Relaxed crystal structures

SrErAl3SiO3N4 (P63mc), relaxed in r2SCANh:
{"group": "P6_3mc", "cell": {"a": 6.035, "c": 10.014}, "sites": [["Sr", "2b", "1/3", "2/3", 0], ["Er", "2b", "1/3", "2/3", 0.385], ["Al", "6c", 0.1656, 0.8344, 0.6871], ["Si", "2a", 0, 0, 0.4494], ["O", "6c", 0.4892, 0.5108, 0.7436], ["N", "2a", 0, 0, 0.2681], ["N", "6c", 0.1545, 0.8455, 0.5061]]}

ErBiO3 (R3c), relaxed in r2SCANh:
{"group": "R3c", "cell": {"a": 6.009, "c": 14.935}, "sites": [["Er", "6a", 0, 0, 0], ["Bi", "6a", 0, 0, 0.2102], ["O", "18b", 0.0404, 0.4306, 0.2773]]}

ErInO3 (P63cm), relaxed in r2SCANh:
{"group": "P6_3cm", "cell": {"a": 6.22, "c": 12.168}, "sites": [["Er", "2a", 0, 0, 0], ["Er", "4b", "1/3", "2/3", 0.0364], ["In", "6c", 0.3333, 0, 0.2703], ["O", "2a", 0, 0, 0.3047], ["O", "4b", "1/3", "2/3", 0.2397], ["O", "6c", 0.304, 0, 0.0983], ["O", "6c", 0.3649, 0, 0.4403]]}

NaErMo2O8 (I-4), relaxed in r2SCANh:
{"group": "I-4", "cell": {"a": 5.137, "c": 11.155}, "sites": [["Na", "2a", 0, 0, 0], ["Er", "2c", 0, 0.5, 0.25], ["Mo", "2b", 0, 0, 0.5], ["Mo", "2d", 0, 0.5, 0.75], ["O", "8g", 0.1466, 0.2442, 0.4106], ["O", "8g", 0.164, 0.7458, 0.8314]]}

NaErTi2O6 (Pmn21), relaxed in r2SCANh:
{"group": "Pmn2_1", "cell": {"a": 7.513, "b": 5.46, "c": 5.242}, "sites": [["Na", "2a", 0, 0.2154, 0], ["Er", "2a", 0, 0.6769, 0.478], ["Ti", "4b", 0.2474, 0.2347, 0.4832], ["O", "2a", 0, 0.2759, 0.5746], ["O", "2a", 0, 0.7769, 0.8909], ["O", "4b", 0.1962, 0.9424, 0.3076], ["O", "4b", 0.2086, 0.4618, 0.2151]]}

BaErAl3SiO3N4 (P63mc), relaxed in r2SCANh:
{"group": "P6_3mc", "cell": {"a": 6.08, "c": 10.035}, "sites": [["Ba", "2b", "1/3", "2/3", 0], ["Er", "2b", "1/3", "2/3", 0.3852], ["Al", "6c", 0.1657, 0.8343, 0.6869], ["Si", "2a", 0, 0, 0.4495], ["O", "6c", 0.4888, 0.5112, 0.7428], ["N", "2a", 0, 0, 0.2677], ["N", "6c", 0.1541, 0.8459, 0.5056]]}

Ba3Er4O9 (R32), relaxed in r2SCANh:
{"group": "R32", "cell": {"a": 6.03, "c": 25.087}, "sites": [["Ba", "3a", 0, 0, 0], ["Ba", "6c", 0, 0, 0.4176], ["Er", "6c", 0, 0, 0.157], ["Er", "6c", 0, 0, 0.2818], ["O", "9d", 0.5565, 0, 0], ["O", "18f", 0.0133, 0.454, 0.4438]]}

Er2Be2GeO7 (P-421m), relaxed in r2SCANh:
{"group": "P-42_1m", "cell": {"a": 7.315, "c": 4.74}, "sites": [["Er", "4e", 0.1579, 0.6579, 0.4937], ["Be", "4e", 0.3644, 0.8644, 0.05], ["Ge", "2a", 0, 0, 0], ["O", "2c", 0, 0.5, 0.8101], ["O", "4e", 0.3577, 0.8577, 0.718], ["O", "8f", 0.0821, 0.1704, 0.7804]]}

Er2Be2SiO7 (P-421m), relaxed in r2SCANh:
{"group": "P-42_1m", "cell": {"a": 7.211, "c": 4.708}, "sites": [["Er", "4e", 0.1584, 0.6584, 0.4918], ["Be", "4e", 0.3626, 0.8626, 0.0422], ["Si", "2a", 0, 0, 0], ["O", "2c", 0, 0.5, 0.8154], ["O", "4e", 0.3584, 0.8584, 0.7078], ["O", "8f", 0.0824, 0.162, 0.7973]]}
